Relaxed surfaces of Cs2O (R-3m)

Miller indices refer to the conventional cell with roughly a = 4.2 Å, c = 18.6 Å. A slab's termination, or an adsorbate's site, needn't be the most stable one. Unless it was free, the lattice is the bulk crystal's, which may come from another functional.

A (0001) slab (4 Cs and 2 O atoms), relaxed in r2SCAN+rVV10:
6
Lattice="4.1323 0 0 -2.0662 3.5787 0 0 0 25.8815" pbc="T T F"
Cs 0 0 8.2
O 0 2.386 9.727
Cs 2.066 1.193 11.241
Cs 0 2.386 14.641
O 2.066 1.193 16.155
Cs 0 0 17.681

A (1 0 -1 10) slab (18 Cs and 9 O atoms), relaxed in r2SCAN+rVV10:
27
Lattice="4.1323 0 0 0 13.5716 0 0 0 31.5581" pbc="T T F"
Cs 0 6.595 8.461
O 2.066 4.854 9.538
Cs 0 3.136 9.583
Cs 2.066 9.979 9.888
O 0 8.247 10.713
Cs 0 13.135 11.5
Cs 2.066 6.556 11.709
O 2.066 11.4 12.352
Cs 2.066 2.837 13.2
Cs 0 9.671 13.164
O 0 1.029 13.884
Cs 2.066 12.858 14.746
Cs 0 5.929 15.145
O 2.066 4.135 15.779
Cs 0 2.341 16.413
Cs 2.066 8.984 16.812
O 0 7.242 17.674
Cs 2.066 5.433 18.358
Cs 0 12.171 18.394
O 2.066 10.442 19.206
Cs 2.066 1.714 19.849
Cs 0 8.707 20.059
O 0 0.023 20.845
Cs 2.066 11.863 21.67
O 2.066 3.416 22.02
Cs 0 5.135 21.975
Cs 0 1.675 23.097

A (10-17) slab (14 Cs and 7 O atoms), relaxed in r2SCAN+rVV10:
21
Lattice="4.1323 0 0 -2.0662 10.5649 0 0 0 30.4669" pbc="T T F"
Cs 0 8.397 8.427
Cs 0 4.817 9.01
O 2.066 6.521 9.25
Cs 0 0.975 10.265
O 0 9.72 10.883
Cs 2.066 7.914 11.636
Cs 2.066 4.034 12.458
O 0 2.137 12.824
Cs 2.066 0.308 13.449
Cs 0 6.779 14.915
O 2.066 4.908 15.233
Cs 0 3.037 15.552
Cs 2.066 9.508 17.018
O 0 7.678 17.643
Cs 2.066 5.782 18.009
Cs 2.066 1.902 18.831
O 0 0.096 19.584
Cs 0 8.84 20.202
O 2.066 3.295 21.217
Cs 0 4.999 21.457
Cs 0 1.419 22.04

A (01-18) slab (16 Cs and 8 O atoms), relaxed in r2SCAN+rVV10:
24
Lattice="4.1323 0 0 0 11.5309 0 0 0 34.2871" pbc="T T F"
Cs 0 4.404 9.491
Cs 2.066 0.317 10.244
O 2.066 3.165 10.699
Cs 0 8.506 12.063
O 0 11.301 12.128
Cs 0 2.541 12.572
Cs 2.066 5.479 13.969
O 2.066 8.333 14.036
Cs 2.066 11.072 14.072
O 0 5.181 15.908
Cs 0 8.063 15.926
Cs 0 2.405 16.455
Cs 2.066 5.215 17.832
O 2.066 2.44 18.379
Cs 2.066 11.088 18.361
Cs 0 8.079 20.215
Cs 0 2.142 20.318
O 0 10.818 20.251
Cs 2.066 5.079 21.715
O 2.066 7.851 22.159
Cs 2.066 10.645 22.224
O 0 4.455 23.589
Cs 0 7.303 24.043
Cs 2.066 3.216 24.796

A (0001) slab (6 Cs and 3 O atoms), relaxed in r2SCAN+rVV10 with the first 3 atoms held:
9
Lattice="4.1323 0 0 -2.0662 3.5787 0 0 0 32.3538" pbc="T T F"
Cs 0 2.386 14.662
O 2.066 1.193 16.177
Cs 0 0 17.692
Cs 0 0 8.2
O 0 2.386 9.727
Cs 2.066 1.193 11.241
Cs 2.066 1.193 21.113
O 0 0 22.627
Cs 0 2.386 24.153
